Relaxed structures from a DFT study of Al(C2H5)(EtCp) adsorbed on Al/Ir-terminated IrAl(110)

They can include metastable forms and reference structures, such as a clean host or a free molecule. Learned potentials proposed many of the starting structures, and made any amorphous part.

A slab (Al57C9H14Ir56), relaxed in rev-vdW-DF2 with the first 56 atoms held:
136
Lattice="14.7277 0 0 -4.9092 12.1497 0 0 0 25" pbc="T T F"
Al 3.682 0 6
Al 11.046 0 6
Ir 1.227 0.868 6
Ir 8.591 0.868 6
Al 6.137 1.736 6
Al 13.5 1.736 6
Ir 3.682 2.603 6
Ir 11.046 2.603 6
Al 1.227 3.471 6
Al 8.591 3.471 6
Ir -1.227 4.339 6
Ir 6.137 4.339 6
Al 3.682 5.207 6
Al 11.046 5.207 6
Ir 1.227 6.075 6
Ir 8.591 6.075 6
Al -1.227 6.943 6
Al 6.137 6.943 6
Ir 3.682 7.811 6
Ir 11.046 7.811 6
Al 1.227 8.678 6
Al 8.591 8.678 6
Ir -1.227 9.546 6
Ir 6.137 9.546 6
Al -3.682 10.414 6
Al 3.682 10.414 6
Ir 1.227 11.282 6
Ir 8.591 11.282 6
Al 0 0 8.126
Al 7.364 0 8.126
Ir 4.909 0.868 8.126
Ir 12.273 0.868 8.126
Al 2.455 1.736 8.126
Al 9.819 1.736 8.126
Ir 0 2.603 8.126
Ir 7.364 2.603 8.126
Al 4.909 3.471 8.126
Al 12.273 3.471 8.126
Ir 2.455 4.339 8.126
Ir 9.819 4.339 8.126
Al 0 5.207 8.126
Al 7.364 5.207 8.126
Ir -2.455 6.075 8.126
Ir 4.909 6.075 8.126
Al 2.455 6.943 8.126
Al 9.819 6.943 8.126
Ir 0 7.811 8.126
Ir 7.364 7.811 8.126
Al -2.455 8.678 8.126
Al 4.909 8.678 8.126
Ir 2.455 9.546 8.126
Ir 9.819 9.546 8.126
Al 0 10.414 8.126
Al 7.364 10.414 8.126
Ir -2.455 11.282 8.126
Ir 4.909 11.282 8.126
Ir 1.202 0.894 10.214
Ir 8.593 0.872 10.194
Ir 3.667 2.635 10.211
Ir 11.05 2.599 10.202
Ir -1.212 4.317 10.236
Ir 6.137 4.341 10.197
Al 11.036 5.201 10.241
Ir 1.244 6.051 10.236
Ir 8.59 6.07 10.197
Ir 3.687 7.807 10.2
Ir 11.045 7.8 10.196
Al 1.24 8.684 10.242
Ir -1.216 9.537 10.193
Ir 6.136 9.545 10.193
Ir 1.235 11.278 10.194
Ir 8.584 11.286 10.197
Al 6.137 1.732 10.258
Al 13.497 1.731 10.289
Al 1.223 3.466 10.294
Al 8.592 3.472 10.271
Al 3.692 5.213 10.286
Al -1.228 6.948 10.29
Al 6.142 6.943 10.261
Al 8.592 8.674 10.266
Al -3.681 10.41 10.256
Al 3.682 10.414 10.272
Al -1.221 12.141 10.259
Al 6.13 12.145 10.262
Ir 12.249 0.85 12.282
Ir 4.93 0.863 12.265
Ir 7.365 2.594 12.272
Ir 9.834 4.359 12.271
Ir 4.935 6.095 12.28
Ir 12.244 6.086 12.317
Ir 0.012 7.839 12.315
Ir 7.362 7.802 12.273
Ir 2.435 9.543 12.273
Ir 9.808 9.545 12.27
Ir -2.461 11.273 12.261
Ir 4.909 11.282 12.273
Al 2.508 1.666 12.38
Ir 0.026 2.607 12.437
Al 4.947 3.474 12.448
Al 12.262 3.489 12.44
Ir 2.441 4.301 12.399
Al -2.472 8.699 12.449
Al 9.811 12.116 12.446
Al 9.798 1.738 12.489
Al -0.006 5.214 12.463
Al 7.384 5.204 12.509
Al 2.458 6.961 12.458
Al 9.812 6.959 12.541
Al 4.911 8.696 12.509
Al -0.013 10.423 12.537
Al 7.35 10.387 12.505
Al 2.459 12.138 12.512
Al -1.038 6.667 14.305
C 0.988 2.552 14.446
C 2.211 3.421 14.42
C 1.772 4.8 14.449
H 12.635 1.137 14.623
C -0.185 3.398 14.552
C 0.271 4.854 14.652
H 1.038 1.572 14.927
H 3.129 3.085 14.91
H 2.392 5.566 14.921
H 12.464 3.625 15.1
C 13.35 3.044 15.426
C 12.983 1.577 15.585
H 0.074 5.207 15.685
H 13.831 0.969 15.936
H -2.138 8.19 16.003
C -1.396 7.379 16.11
H 0.356 8.695 16.233
H 12.161 1.463 16.306
H -1.139 3.451 16.43
H -1.891 6.599 16.717
C -0.135 7.902 16.817
H 0.615 7.107 16.967
H -0.361 8.316 17.813

A slab (Al57C9H14Ir56), relaxed in rev-vdW-DF2 with the first 56 atoms held:
136
Lattice="14.7277 0 0 -4.9092 12.1497 0 0 0 25" pbc="T T F"
Al 3.682 0 6
Al 11.046 0 6
Ir 1.227 0.868 6
Ir 8.591 0.868 6
Al 6.137 1.736 6
Al 13.5 1.736 6
Ir 3.682 2.603 6
Ir 11.046 2.603 6
Al 1.227 3.471 6
Al 8.591 3.471 6
Ir -1.227 4.339 6
Ir 6.137 4.339 6
Al 3.682 5.207 6
Al 11.046 5.207 6
Ir 1.227 6.075 6
Ir 8.591 6.075 6
Al -1.227 6.943 6
Al 6.137 6.943 6
Ir 3.682 7.811 6
Ir 11.046 7.811 6
Al 1.227 8.678 6
Al 8.591 8.678 6
Ir -1.227 9.546 6
Ir 6.137 9.546 6
Al -3.682 10.414 6
Al 3.682 10.414 6
Ir 1.227 11.282 6
Ir 8.591 11.282 6
Al 0 0 8.126
Al 7.364 0 8.126
Ir 4.909 0.868 8.126
Ir 12.273 0.868 8.126
Al 2.455 1.736 8.126
Al 9.819 1.736 8.126
Ir 0 2.603 8.126
Ir 7.364 2.603 8.126
Al 4.909 3.471 8.126
Al 12.273 3.471 8.126
Ir 2.455 4.339 8.126
Ir 9.819 4.339 8.126
Al 0 5.207 8.126
Al 7.364 5.207 8.126
Ir -2.455 6.075 8.126
Ir 4.909 6.075 8.126
Al 2.455 6.943 8.126
Al 9.819 6.943 8.126
Ir 0 7.811 8.126
Ir 7.364 7.811 8.126
Al -2.455 8.678 8.126
Al 4.909 8.678 8.126
Ir 2.455 9.546 8.126
Ir 9.819 9.546 8.126
Al 0 10.414 8.126
Al 7.364 10.414 8.126
Ir -2.455 11.282 8.126
Ir 4.909 11.282 8.126
Ir 1.254 0.842 10.212
Ir 8.59 0.864 10.194
Ir 3.688 2.602 10.194
Ir 11.039 2.607 10.194
Ir -1.237 4.349 10.192
Ir 6.137 4.34 10.194
Al 11.034 5.2 10.241
Ir 1.228 6.087 10.197
Ir 8.586 6.079 10.199
Ir 3.682 7.816 10.197
Ir 11.028 7.834 10.235
Al 1.234 8.685 10.242
Ir 6.137 9.545 10.197
Ir -1.243 9.568 10.236
Ir 8.606 11.25 10.214
Ir 1.225 11.284 10.2
Al 3.693 0.009 10.288
Al 11.044 0.003 10.258
Al 6.141 1.739 10.26
Al 13.496 1.745 10.26
Al 1.227 3.475 10.255
Al 8.59 3.47 10.274
Al 3.681 5.211 10.267
Al -1.224 6.941 10.291
Al 6.13 6.941 10.26
Al 8.583 8.675 10.293
Al -3.686 10.413 10.291
Al 3.681 10.414 10.272
Ir 4.942 0.888 12.282
Ir 12.251 0.872 12.265
Ir 0.012 2.613 12.262
Ir 7.357 2.597 12.273
Ir 2.463 4.34 12.269
Ir 9.838 4.343 12.272
Ir 12.264 6.046 12.312
Ir 4.911 6.08 12.273
Ir 0.028 7.807 12.322
Ir 7.335 7.787 12.28
Ir 2.439 9.523 12.271
Ir 4.908 11.291 12.272
Al 14.673 0.07 12.379
Al 0.018 5.189 12.449
Al 9.819 6.925 12.449
Ir 9.836 9.577 12.426
Ir -2.489 11.28 12.399
Al 9.81 1.746 12.511
Al 2.478 1.77 12.452
Al 4.918 3.491 12.52
Al 12.289 3.462 12.533
Al 7.36 5.183 12.505
Al 2.461 6.925 12.541
Al -2.455 8.668 12.465
Al 4.888 8.68 12.508
Al 0.013 10.411 12.456
Al 7.329 10.41 12.453
Al 2.47 12.144 12.505
Al -1.427 7.215 14.31
C 10.099 10.507 14.431
C -3.398 11.365 14.419
C 10.501 9.116 14.532
C -2.25 10.484 14.456
C -2.707 9.052 14.66
H 1.503 0.192 14.908
H -1.32 10.813 14.928
H 9.19 10.872 14.917
H 8.617 8.215 15.049
H 9.988 7.102 15.133
C 9.674 8.142 15.352
H -2.449 8.748 15.695
H 12.426 4.667 15.921
H -0.079 5.905 15.997
C -1.036 6.449 16.09
C -2.125 5.501 16.618
H 11.635 6.011 16.752
H -0.845 7.265 16.811
C 9.795 8.398 16.86
H 9.453 9.413 17.114
H 10.829 8.291 17.221
H 9.176 7.681 17.418
H -1.852 5.065 17.593

A slab (Al57C9H14Ir56), relaxed in rev-vdW-DF2 with the first 56 atoms held:
136
Lattice="14.7277 0 0 -4.9092 12.1497 0 0 0 25" pbc="T T F"
Al 3.682 0 6
Al 11.046 0 6
Ir 1.227 0.868 6
Ir 8.591 0.868 6
Al 6.137 1.736 6
Al 13.5 1.736 6
Ir 3.682 2.603 6
Ir 11.046 2.603 6
Al 1.227 3.471 6
Al 8.591 3.471 6
Ir -1.227 4.339 6
Ir 6.137 4.339 6
Al 3.682 5.207 6
Al 11.046 5.207 6
Ir 1.227 6.075 6
Ir 8.591 6.075 6
Al -1.227 6.943 6
Al 6.137 6.943 6
Ir 3.682 7.811 6
Ir 11.046 7.811 6
Al 1.227 8.678 6
Al 8.591 8.678 6
Ir -1.227 9.546 6
Ir 6.137 9.546 6
Al -3.682 10.414 6
Al 3.682 10.414 6
Ir 1.227 11.282 6
Ir 8.591 11.282 6
Al 0 0 8.126
Al 7.364 0 8.126
Ir 4.909 0.868 8.126
Ir 12.273 0.868 8.126
Al 2.455 1.736 8.126
Al 9.819 1.736 8.126
Ir 0 2.603 8.126
Ir 7.364 2.603 8.126
Al 4.909 3.471 8.126
Al 12.273 3.471 8.126
Ir 2.455 4.339 8.126
Ir 9.819 4.339 8.126
Al 0 5.207 8.126
Al 7.364 5.207 8.126
Ir -2.455 6.075 8.126
Ir 4.909 6.075 8.126
Al 2.455 6.943 8.126
Al 9.819 6.943 8.126
Ir 0 7.811 8.126
Ir 7.364 7.811 8.126
Al -2.455 8.678 8.126
Al 4.909 8.678 8.126
Ir 2.455 9.546 8.126
Ir 9.819 9.546 8.126
Al 0 10.414 8.126
Al 7.364 10.414 8.126
Ir -2.455 11.282 8.126
Ir 4.909 11.282 8.126
Ir 1.247 0.846 10.236
Ir 8.591 0.862 10.197
Ir 3.686 2.599 10.2
Ir 11.045 2.592 10.197
Al 1.237 3.478 10.246
Ir -1.217 4.33 10.192
Ir 6.136 4.338 10.193
Ir 1.233 6.072 10.193
Ir 8.585 6.075 10.193
Ir 3.683 7.815 10.194
Ir 11.019 7.838 10.212
Ir 6.138 9.544 10.2
Ir -1.243 9.579 10.216
Ir 1.226 11.283 10.197
Ir 8.609 11.26 10.232
Al 6.131 12.143 10.243
Al 3.69 0.002 10.297
Al 6.142 1.736 10.261
Al 13.498 1.738 10.289
Al 8.592 3.467 10.267
Al 3.684 5.209 10.271
Al 11.046 5.204 10.255
Al -1.223 6.933 10.259
Al 6.132 6.939 10.26
Al 1.229 8.676 10.258
Al 8.578 8.67 10.285
Al -3.676 10.418 10.294
Al 3.683 10.414 10.272
Ir 4.939 0.89 12.283
Ir 12.25 0.867 12.315
Ir -0.001 2.625 12.319
Ir 7.363 2.597 12.272
Ir 2.441 4.336 12.267
Ir 9.812 4.337 12.27
Ir 4.914 6.08 12.273
Ir 12.261 6.068 12.262
Ir 0.023 7.805 12.264
Ir 7.331 7.789 12.281
Ir 2.459 9.537 12.272
Ir 4.925 11.304 12.272
Al 9.796 6.909 12.447
Al -2.399 8.611 12.378
Ir 9.838 9.556 12.393
Ir -2.468 11.249 12.445
Al 0.005 0.006 12.465
Al 2.45 1.747 12.45
Al 9.815 1.751 12.538
Al 4.916 3.494 12.502
Al 12.257 3.489 12.452
Al -0.015 5.211 12.53
Al 7.354 5.186 12.52
Al 2.464 6.933 12.509
Al 4.896 8.683 12.508
Al 0.041 10.419 12.455
Al 7.347 10.419 12.457
Al 2.477 12.148 12.51
Al 13.724 1.446 14.321
C 10.719 9.424 14.406
C -2.757 10.248 14.41
C 9.601 10.341 14.463
C -3.111 11.651 14.568
C -4.631 11.759 14.694
H 2.563 2.397 14.866
H 10.706 8.445 14.89
H -1.859 9.853 14.896
H 8.658 10.034 14.923
H 3.732 0.179 15.225
C 2.679 0.296 15.528
H 9.846 12.051 15.736
C 2.371 1.772 15.753
H 11.264 0.647 16.03
H 1.323 1.943 16.044
H 12.464 2.902 15.962
C 13.023 1.959 16.097
H -2.334 11.932 16.505
H 3.008 2.165 16.559
C 12.105 0.883 16.701
H -0.879 2.197 16.79
H 7.734 12.087 16.883
H 11.68 1.199 17.667
